Relaxed crystal structures

Rh3PtH (Pm-3m), relaxed in r2SCAN:
{"group": "Pm-3m", "cell": {"a": 3.891}, "sites": [["Rh", "3c", 0, 0.5, 0.5], ["Pt", "1a", 0, 0, 0], ["H", "1b", 0.5, 0.5, 0.5]]}

Ca2Rh3Al (R-3m), relaxed in r2SCAN:
{"group": "R-3m", "cell": {"a": 5.555, "c": 11.951}, "sites": [["Ca", "6c", 0, 0, 0.3727], ["Rh", "9d", 0.5, 0, 0.5], ["Al", "3a", 0, 0, 0]]}

Hf3Ni2Rh3B (P-62m), relaxed in r2SCAN:
{"group": "P-62m", "cell": {"a": 6.912, "c": 3.072}, "sites": [["Hf", "3f", 0.4009, 0, 0], ["Ni", "2d", "1/3", "2/3", 0.5], ["Rh", "3g", 0.7679, 0, 0.5], ["B", "1a", 0, 0, 0]]}

CaRh4P3 (P4/mmm), relaxed in r2SCAN:
{"group": "P4/mmm", "cell": {"a": 3.962, "c": 7.624}, "sites": [["Ca", "1a", 0, 0, 0], ["Rh", "4i", 0, 0.5, 0.3167], ["P", "1b", 0, 0, 0.5], ["P", "2h", 0.5, 0.5, 0.1535]]}

Mg2Rh4GaGe (P4/mmm), relaxed in r2SCAN:
{"group": "P4/mmm", "cell": {"a": 4.276, "c": 6.052}, "sites": [["Mg", "1a", 0, 0, 0], ["Mg", "1d", 0.5, 0.5, 0.5], ["Rh", "4i", 0, 0.5, 0.247], ["Ga", "1b", 0, 0, 0.5], ["Ge", "1c", 0.5, 0.5, 0]]}

SrRh2Ga3 (Cmcm), relaxed in r2SCAN:
{"group": "Cmcm", "cell": {"a": 10.182, "b": 7.77, "c": 5.659}, "sites": [["Sr", "4c", 0, 0.1597, 0.25], ["Rh", "8e", 0.3006, 0, 0], ["Ga", "4c", 0, 0.5653, 0.25], ["Ga", "8g", 0.1917, 0.7816, 0.25]]}

SrRh2Ga3 (P6/mmm), relaxed in r2SCAN:
{"group": "P6/mmm", "cell": {"a": 5.633, "c": 3.972}, "sites": [["Sr", "1a", 0, 0, 0], ["Rh", "2c", "1/3", "2/3", 0], ["Ga", "3g", 0.5, 0, 0.5]]}
